Relaxed structures: amorphous Co65Fe14B11Hf10

A learned potential made each cell by melting and quenching, and DFT then relaxed it at 0 K.

A cell of the glass, with its volume free (11 B, 65 Co, 14 Fe and 10 Hf atoms), relaxed in r2SCAN:
100
Lattice="10.4642 0 0 0 10.4642 0 0 0 10.4642" pbc="T T T"
Co 1.886 5.827 0.074
Co 7.724 9.453 0.06
Hf 9.565 5.606 0.178
Co 3.047 0.039 0.368
Co 2.364 8.169 0.356
B 7.92 7.431 0.642
Co 9.994 2.922 0.73
Hf 5.769 0.738 0.78
Co 5.667 4.095 0.87
B 1.143 4.282 1.177
Hf 4.256 6.543 1.211
Co 3.247 3.895 1.474
Co 6.339 8.362 1.564
Fe 9.49 0.645 1.742
Hf 1.619 1.812 1.758
Co 7.016 5.956 1.781
Fe 9.132 8.411 1.933
Co 1.223 9.481 1.869
Fe 0.677 7.032 2.007
Co 4.019 9.189 1.991
Hf 7.861 3.14 2.294
Co 4 1.313 2.493
Co 7.449 10.358 2.459
Co 10.263 4.61 2.64
Fe 2.048 5.257 2.862
Co 5.307 3.179 3.042
B 6.245 1.361 3.255
Co 8.788 6.235 3.26
Co 2.693 7.58 3.284
Co 10.223 2.519 3.415
Co 4.362 5.263 3.381
Co 5.42 7.411 3.375
B 9.107 9.767 3.494
Co 5.431 9.876 3.687
Co 0.3 0.325 3.821
Co 3.07 3.297 3.801
Co 7.655 8.33 3.751
Fe 2.709 10.059 3.778
Co 6.683 5.147 3.97
Co 0.328 8.506 3.987
Fe 8.274 1.101 4.28
Co 0.39 6.149 4.455
Co 1.073 3.935 4.734
Fe 4.568 1.411 4.775
Co 2.119 1.628 4.988
Co 6.671 2.613 5.011
B 5.056 6.238 4.976
B 2.193 8.503 5.088
Co 4.213 8.243 5.175
Hf 8.933 4.067 5.368
Fe 2.641 6.077 5.374
Co 10.145 1.677 5.632
Co 6.457 7.724 5.584
Co 8.73 6.74 5.672
Hf 4.486 3.966 5.908
Hf 8.946 9.407 5.959
Co 6.173 10.04 5.974
Fe 1.205 10.166 6.062
Fe 0.611 7.683 6.231
Co 6.75 5.408 6.252
Fe 3.584 10.222 6.293
Co 7.893 1.186 6.74
B 3.443 1.769 6.717
Co 0.231 5.487 6.88
Co 4.74 6.536 6.904
Co 5.544 1.697 6.983
Co 2.743 7.901 7.012
Hf 1.322 3.051 7.155
B 9.219 2.528 7.256
Co 7.33 3.397 7.528
Co 5.001 8.796 7.589
Co 2.779 5.273 7.837
Co 7.103 7.776 7.823
Co 10.228 0.967 7.904
Co 9.552 7.416 7.936
Co 8.208 5.574 8.132
Co 3.711 2.989 8.227
Co 0.709 9.328 8.186
Co 5.706 4.985 8.368
Co 6.575 10.355 8.469
Fe 8.857 9.583 8.575
Co 4.371 0.604 8.709
Co 9.754 3.697 8.741
B 0.869 5.013 8.745
Fe 1.298 7.079 8.68
Co 2.096 1.093 8.8
Co 2.883 9.251 8.848
Fe 3.985 6.967 9.063
Co 5.812 2.583 9.292
B 0.399 2.069 9.515
B 8.325 7.523 9.47
Hf 8.368 1.598 9.61
Co 1.675 3.538 9.828
Co 4.019 4.627 9.838
Co 6.455 6.554 9.955
Co 7.571 4.053 10.065
Co 5.004 8.891 10.071
Co 0.394 0.16 10.307
Co 10.263 8.203 10.337
Co 3.752 2.214 10.459

A cell of the glass, with its volume free (11 B, 65 Co, 14 Fe and 10 Hf atoms), relaxed in r2SCAN:
100
Lattice="10.4497 0 0 0 10.4497 0 0 0 10.4497" pbc="T T T"
Co 1.361 0.574 0.05
B 6.765 7.34 0.056
Hf 8.935 0.777 0.281
Co 6.389 3.853 0.294
Co 4.08 4.77 0.464
Co 6.334 1.512 0.601
Co 10.371 7.134 0.582
Hf 3.783 2.096 0.718
Hf 4.379 7.565 0.764
Fe 1.816 8.683 0.818
Fe 6.908 9.279 0.767
B 9.181 8.854 0.909
Fe 1.678 4.286 1.258
Fe 9.625 4.841 1.286
Co 6.146 5.824 1.516
Co 8.171 7.157 1.537
Co 0.737 2 1.739
Co 8.253 2.86 1.722
Co 4.771 10.03 1.814
Co 2.138 6.592 1.87
Co 0.145 10.002 1.94
Co 2.596 0.133 2.232
Co 5.689 3.409 2.63
Co 3.992 5.346 2.675
Co 2.614 2.854 2.95
Fe 7.839 4.968 2.941
Co 6.337 8.315 2.888
Fe 8.637 9.085 2.915
Hf 6.81 0.69 2.95
Co 4.048 7.93 3.191
Co 1.495 8.622 3.206
Co 9.468 1.072 3.3
Fe 10.431 3.566 3.328
Hf 10.178 6.577 3.447
B 7.697 7.039 3.562
Co 4.248 1.263 3.713
Co 1.868 5.041 3.805
B 2.448 6.98 3.767
B 5.044 9.637 3.822
Co 1.397 1.104 4.005
Co 8.075 2.77 3.983
Co 5.876 5.902 4.006
Co 4.101 3.855 4.477
B 9.024 4.403 4.572
Co 6.061 2.31 4.878
Hf 10.417 9.508 4.991
Co 3.818 6.201 5.055
Co 8.077 8.314 5.145
Hf 3.034 9.379 5.107
Co 1.88 3.128 5.288
Fe 5.66 8.054 5.291
Co 7.826 5.801 5.389
Co 1.457 7.073 5.434
Co 10.2 2.181 5.527
Fe 0.146 4.83 5.69
B 2.195 5.15 5.75
Co 5.503 10.428 5.685
Hf 8.103 0.756 5.901
Fe 5.827 4.232 6.15
Co 8.181 3.475 6.198
Co 9.786 6.944 6.318
Co 1.571 0.797 6.417
Hf 3.889 1.965 6.415
Co 3.383 7.412 6.949
Co 3.557 4.555 6.979
Co 5.564 6.35 6.971
Fe 7.104 9.29 7.141
Co 1.23 8.715 7.199
Co 6.4 2.073 7.306
Co 9.366 8.935 7.32
Co 0.95 3.194 7.507
Co 1.496 5.853 7.634
Co 3.446 10.008 7.57
Fe 9.34 4.881 7.745
Co 7.75 6.882 7.656
Co 0.114 0.799 8.155
Co 8.696 2.14 8.171
Co 7.076 4.289 8.246
B 8.756 10.391 8.389
Co 10.238 7.105 8.643
Hf 5.368 8.499 8.623
B 1.782 10.15 8.633
Co 2.514 1.669 8.739
Co 4.853 1.088 8.773
Co 4.851 3.5 8.771
Co 3.851 6.014 8.78
Co 6.986 0.307 9.037
Fe 2.534 8.128 9.009
Co 2.515 4.024 9.182
B 6.887 2.396 9.283
Co 5.948 5.879 9.474
Co 8.291 8.471 9.517
Co 0.254 4.935 9.614
Co 0.092 9.266 9.638
Fe 0.463 2.671 9.88
Co 8.352 5.948 9.858
Co 8.657 3.577 9.985
Co 2.006 6.241 10.135
Co 3.433 10.026 10.058
B 5.368 10.351 10.381

A cell of the glass, with its volume free (11 B, 65 Co, 14 Fe and 10 Hf atoms), relaxed in r2SCAN:
100
Lattice="10.4646 0 0 0 10.4646 0 0 0 10.4646" pbc="T T T"
Co 9.103 5.9 0.007
Co 4.21 4.854 0.061
Fe 3.392 8.884 0.234
Co 2.468 1.197 0.49
Fe 6.075 9.129 0.478
Co 4.416 2.676 0.65
Co 6.532 1.507 0.666
Co 8.53 0.249 1.001
Hf 6.722 4.349 0.958
Co 9.848 3.938 1.13
Fe 7.342 7.028 1.056
Co 1.89 3.694 1.184
B 9.636 7.39 1.281
Hf 0.384 9.519 1.317
Co 4.769 6.785 1.439
Co 0.776 5.912 1.543
Co 4.679 0.439 1.614
B 2.924 5.571 1.695
Co 0.234 1.802 1.907
Fe 2.496 7.642 2.061
Co 8.235 2.386 2.164
Co 2.583 10.222 2.259
Co 4.378 4.37 2.407
B 6.177 8.06 2.373
Co 8.912 5.889 2.457
Co 8.412 8.54 2.493
Fe 3.119 2.233 2.738
Fe 6.875 10.45 2.677
Co 5.633 2.263 2.899
Co 4.505 8.95 2.851
B 7.873 4.324 3.127
Co 6.716 6.24 3.186
B 1.168 2.791 3.377
Co 2.078 4.774 3.413
Fe 9.375 0.331 3.459
Co 9.973 3.893 3.48
Hf 0.231 7.238 3.731
Co 1.364 0.622 3.968
Hf 4.12 6.57 4.121
Co 6.009 4.4 4.232
B 8.21 7.172 4.216
Co 2.383 8.836 4.203
Co 6.508 8.406 4.283
Co 3.793 0.508 4.398
B 3.864 4.111 4.404
Hf 7.703 2.47 4.616
Co 6.092 0.33 4.789
Co 8.415 5.273 4.829
Co 8.604 9.03 4.915
Co 2.361 2.859 5.007
Fe 10.433 2.072 5.158
Co 4.898 2.519 5.283
Co 0.481 5.119 5.315
Co 4.63 8.812 5.496
Fe 0.323 9.602 5.508
B 9.471 3.778 5.626
Co 2.634 5.056 5.913
Co 1.878 7.361 5.927
Fe 8.636 0.521 6.088
B 1.627 1.288 6.09
Co 9.756 7.201 6.111
B 3.341 1.572 6.217
Co 4.875 4.817 6.235
Hf 6.843 6.773 6.385
Co 6.763 9.524 6.6
Co 6.989 3.988 6.712
Co 4.838 0.436 6.846
Co 6.696 1.679 6.918
Hf 2.694 9.66 6.93
Co 4.145 6.984 6.962
Co 9.305 5.07 7.109
Co 1.129 3.413 7.181
Co 0.294 0.598 7.409
Co 8.915 9.072 7.385
Co 4.475 2.912 7.663
Fe 0.998 6.024 7.694
Hf 9.091 2.566 7.754
Fe 0.529 8.533 7.927
Co 2.465 1.566 8.062
Co 3.22 5.102 8.161
Co 5.278 8.735 8.234
Co 9.09 6.928 8.399
B 7.344 8.328 8.36
Co 5.571 4.964 8.501
Co 2.578 7.654 8.643
Co 7.922 4.668 8.928
Hf 7.427 0.233 8.967
Co 6.392 2.806 9.101
Hf 4.463 0.609 9.41
Fe 0.251 4.467 9.397
Co 6.815 6.752 9.358
Co 1.74 10.006 9.379
Co 2.651 3.326 9.49
Co 9.894 10.399 9.476
Co 4.543 6.953 9.577
Fe 0.58 1.959 9.788
Co 0.499 7.526 10.045
Co 2.135 5.858 10.133
Co 8.577 8.509 10.18
Co 8.692 2.382 10.275

A cell of the glass, with its volume free (11 B, 65 Co, 14 Fe and 10 Hf atoms), relaxed in r2SCAN:
100
Lattice="10.4571 0 0 0 10.4571 0 0 0 10.4571" pbc="T T T"
Co 9.717 9.167 0.096
Hf 1.991 9.359 0.142
Co 3.098 6.612 0.183
Hf 7.922 1.234 0.259
Hf 6.95 8.538 0.532
Hf 4.729 0.302 0.556
Co 7.635 3.88 0.599
Co 1.346 3.114 0.706
Co 0.743 7.071 0.996
B 4.022 8.283 1.004
B 10.347 0.327 1.327
Co 9.954 4.941 1.435
B 3.872 5.078 1.356
Co 3.624 2.943 1.603
Co 1.859 0.963 1.83
Co 9.91 2.369 1.769
Co 7.413 6.015 1.85
Co 5.006 6.734 1.928
Co 1.933 5.103 2.039
Co 9.121 7.463 1.973
Fe 5.951 2.092 2.11
Fe 5.66 4.41 2.115
Co 8.71 9.787 2.202
Co 0.558 9.072 2.292
Co 2.667 7.618 2.48
Co 6.522 10.403 2.546
Co 4.708 9.019 2.65
Co 8.323 4.039 2.862
Co 6.984 7.953 3.132
Co 8.106 1.695 3.209
B 0.063 4.645 3.342
Co 0.504 6.64 3.298
Fe 4.037 0.819 3.378
Fe 10.346 0.612 3.601
Hf 1.955 2.85 3.597
B 6.64 3.245 3.577
Co 3.672 5.311 3.624
Co 6.564 5.368 4.024
Co 4.716 3.238 4.074
Co 9.956 3.013 4.269
B 2.239 6.868 4.328
Co 4.945 7.153 4.311
Co 9.335 8.135 4.251
Co 1.135 8.74 4.405
Co 8.032 9.952 4.427
Co 9.044 5.72 4.497
Co 3.362 8.793 4.577
Fe 5.696 9.546 4.716
Fe 6.286 1.381 4.781
Co 1.348 5.013 4.904
Fe 1.992 0.419 4.952
Fe 7.433 3.399 5.365
Co 7.146 7.461 5.375
Co 8.736 1.384 5.615
B 0.294 1.574 5.572
Co 3.728 1.812 5.652
Co 3.562 4.229 5.878
B 7.548 5.348 5.856
B 3.789 10.246 5.935
Co 3.169 6.518 6.011
Fe 10.2 9.95 6.081
Co 1.599 2.964 6.247
Co 5.547 5.52 6.212
B 8.762 8.328 6.254
Hf 0.447 7.071 6.355
Co 5.542 3.013 6.644
Hf 9.669 3.869 6.617
Co 7.468 9.955 6.627
Co 2.22 9.086 6.665
Co 5.371 0.587 6.837
Hf 4.944 8.213 6.88
Co 8.435 6.36 7.144
B 7.36 8.111 7.316
Co 1.984 1.013 7.52
Co 7.583 1.816 7.594
Co 2.033 5.049 7.603
Co 10.182 1.535 7.686
Fe 3.622 2.909 8.02
Co 10.246 5.456 8.327
Co 4.379 5.679 8.28
Fe 2.705 7.466 8.3
Co 9.038 8.388 8.343
Co 0.689 9.615 8.321
Hf 6.986 4.312 8.356
Fe 3.701 10.169 8.413
Co 8.8 0.106 8.695
Co 1.221 3.129 8.7
Co 6.552 7.016 8.674
Co 5.534 1.608 8.845
Co 6.397 9.817 8.781
Co 0.65 7.408 9.215
Fe 4.642 8.157 9.582
Co 9.518 3.399 9.723
Co 2.815 1.629 9.918
Co 0.348 1.156 10.008
Co 3.245 4.243 9.961
Hf 8.718 6.276 10.04
Co 1.086 5.179 10.121
Co 5.381 3.178 10.438
Fe 5.657 5.699 10.387
